Relaxed structures: RbB2NbO6

In RbB2NbO6, one Nb atom in 4 was replaced by Mo or Ta. All runs used one cell of 40 atoms, in which the atoms and the lattice relaxed.

RbB2NbO6 (Pmn21), relaxed in r2SCAN (VASP):
{"group": "Pmn2_1", "cell": {"a": 7.487, "b": 3.966, "c": 9.467}, "sites": [["B", "4b", 0.1655, 0.5175, 0.6812], ["Nb", "2a", 0, 0.3221, 0.3936], ["O", "2a", 0, 0.549, 0.749], ["O", "2a", 0, 0.8692, 0.3948], ["O", "4b", 0.1811, 0.3849, 0.55], ["O", "4b", 0.1904, 0.3667, 0.253], ["Rb", "2a", 0, 0.0466, 0.997]]}

RbB2NbO6 (Pmn21), relaxed in PBEsol (VASP):
{"group": "Pmn2_1", "cell": {"a": 7.497, "b": 3.953, "c": 9.481}, "sites": [["B", "4b", 0.165, 0.5158, 0.6812], ["Nb", "2a", 0, 0.3276, 0.3929], ["O", "2a", 0, 0.5457, 0.7502], ["O", "2a", 0, 0.8713, 0.3934], ["O", "4b", 0.1802, 0.3877, 0.5488], ["O", "4b", 0.1899, 0.3714, 0.2532], ["Rb", "2a", 0, 0.0391, 0.9998]]}

Mo substituting for Nb in RbB2NbO6 (Pmn21), 1 in 4, spin-polarized, relaxed in r2SCAN (VASP):
40
Lattice="0 -7.8768 0.0528 7.4393 -3.9384 0.0264 0 3.8759 9.3724" pbc="T T T"
O 5.139 -10.396 0.419
O 2.3 -2.519 0.366
O 2.367 -6.219 0.567
O 5.072 -6.219 0.567
B 2.47 -2.102 1.647
B 4.969 -2.102 1.647
B 2.479 -5.657 1.799
B 4.961 -5.657 1.799
O 3.72 -1.99 2.263
O 6.044 -9.604 2.434
O 3.72 -5.567 2.444
O 1.395 -1.727 2.381
O 1.414 -5.129 2.451
O 6.025 -5.129 2.451
Nb 0.064 -1.253 3.731
O 0.391 0.513 3.715
Nb 7.376 -9.13 3.784
O 7.048 -7.364 3.767
Rb 3.72 -7.769 4.667
Rb 3.72 -3.785 4.741
O 1.414 -1.757 5.171
O 6.025 -1.757 5.171
O 1.214 -5.192 5.28
O 6.225 -5.192 5.28
B 6.214 -5.918 6.431
B 1.238 -2.215 6.433
B 6.201 -2.215 6.433
B 1.226 1.959 6.379
O 2.382 1.521 6.907
O 5.057 -6.355 6.96
O 0.017 1.645 7.021
O 7.423 -6.232 7.074
O 2.293 -2.648 7.181
O 5.147 -2.648 7.181
O 3.72 -0.532 8.286
Mo 3.72 1.198 8.325
Nb 3.72 -2.769 8.499
O 3.72 -4.552 8.636
Rb 0.09 3.653 9.347
Rb 7.35 -4.224 9.4

Mo substituting for Nb in RbB2NbO6 (Pmn21), 1 in 4, spin-polarized, relaxed in PBEsol (VASP):
40
Lattice="0 -7.8586 0.0575 7.4552 -3.9293 0.0288 0 3.8614 9.3899" pbc="T T T"
O 5.152 -10.303 0.415
O 2.303 -2.445 0.358
O 2.381 -6.257 0.564
O 5.075 -6.257 0.564
B 2.478 -2.046 1.648
B 4.977 -2.046 1.648
B 2.489 -5.703 1.804
B 4.966 -5.703 1.804
O 3.728 -1.948 2.275
O 1.402 -1.682 2.394
O 6.053 -9.541 2.451
O 3.728 -5.608 2.46
O 1.416 -5.185 2.454
O 6.04 -5.185 2.454
Nb 0.049 -1.277 3.736
O 0.306 0.508 3.717
Nb 7.407 -9.136 3.793
O 7.149 -7.351 3.775
Rb 3.728 -7.769 4.721
Rb 3.728 -3.782 4.748
O 1.4 -1.721 5.18
O 6.055 -1.721 5.18
O 1.245 -5.236 5.278
O 6.21 -5.236 5.278
B 6.22 -5.94 6.447
B 1.234 -2.177 6.448
B 6.222 -2.177 6.448
B 1.235 1.919 6.39
O 2.384 1.46 6.934
O 5.071 -6.398 6.991
O 0.018 1.642 7.041
O 7.437 -6.216 7.099
O 2.307 -2.578 7.193
O 5.149 -2.578 7.193
Mo 3.728 1.212 8.348
O 3.728 -0.526 8.397
Nb 3.728 -2.749 8.5
O 3.728 -4.544 8.56
Rb 7.403 -4.197 9.442
Rb 0.052 3.662 9.385

Ta substituting for Nb in RbB2NbO6 (Pmn21), 1 in 4, relaxed in r2SCAN (VASP):
40
Lattice="0 -7.8974 -0.0005 7.4901 -3.9487 -0.0003 0 3.9494 9.4873" pbc="T T T"
O 5.104 -10.317 0.466
O 2.388 -6.376 0.478
O 5.102 -6.376 0.478
O 2.386 -2.42 0.466
B 4.985 -9.809 1.717
B 2.506 -5.852 1.721
B 4.984 -5.852 1.721
B 2.505 -1.912 1.717
O 6.064 -9.363 2.402
O 3.745 -5.729 2.364
O 1.428 -5.392 2.403
O 6.062 -5.392 2.403
O 3.745 -1.793 2.358
O 1.426 -1.465 2.403
O 7.475 -7.384 3.744
Nb -0.001 -5.233 3.733
Nb 0.001 -1.284 3.733
O 0.015 0.513 3.744
Rb 3.745 -7.718 4.718
Rb 3.745 -3.763 4.722
O 1.354 -5.465 5.216
O 6.136 -5.465 5.216
O 1.357 -1.533 5.216
O 6.133 -1.533 5.216
B 6.249 -5.986 6.461
B 1.238 -2.051 6.462
B 6.252 -2.051 6.462
B 1.241 1.912 6.461
O 5.167 -6.43 7.143
O 7.487 -6.12 7.102
O 2.315 -2.505 7.147
O 5.175 -2.505 7.147
O 2.323 1.468 7.144
O 0.003 1.778 7.102
O 3.745 -4.457 8.493
Nb 3.745 -2.642 8.479
O 3.745 -0.52 8.482
Ta 3.745 1.311 8.478
Rb 7.487 -4.139 9.459
Rb 0.003 3.759 9.459

Ta substituting for Nb in RbB2NbO6 (Pmn21), 1 in 4, relaxed in PBEsol (VASP):
40
Lattice="0 -7.8751 -0.0002 7.5018 -3.9376 -0.0001 0 3.9379 9.5096" pbc="T T T"
O 5.107 -10.271 0.459
O 2.398 -6.344 0.467
O 5.104 -6.344 0.467
O 2.395 -2.396 0.459
B 2.513 -5.846 1.725
B 4.989 -5.846 1.725
B 2.512 -1.911 1.723
B 4.99 -1.911 1.723
O 6.077 -9.353 2.412
O 3.751 -5.731 2.379
O 1.426 -5.405 2.412
O 6.076 -5.405 2.412
O 3.751 -1.801 2.376
O 1.425 -1.478 2.413
O 7.495 -7.376 3.74
Nb 0 -5.244 3.736
Nb 0 -1.307 3.736
O 0.007 0.499 3.74
Rb 3.751 -7.725 4.756
Rb 3.751 -3.782 4.761
O 1.351 -5.469 5.216
O 6.151 -5.469 5.216
O 1.352 -1.54 5.216
O 6.15 -1.54 5.216
B 6.264 -5.964 6.476
B 1.237 -2.035 6.476
B 6.265 -2.035 6.476
B 1.238 1.911 6.476
O 7.5 -6.086 7.129
O 0.002 1.789 7.13
O 5.173 -6.394 7.163
O 2.323 -2.473 7.164
O 5.178 -2.473 7.164
O 2.328 1.482 7.163
O 3.751 -4.431 8.497
Nb 3.751 -2.607 8.491
O 3.751 -0.507 8.493
Ta 3.751 1.334 8.493
Rb 7.498 -4.1 9.508
Rb 0.004 3.776 9.508
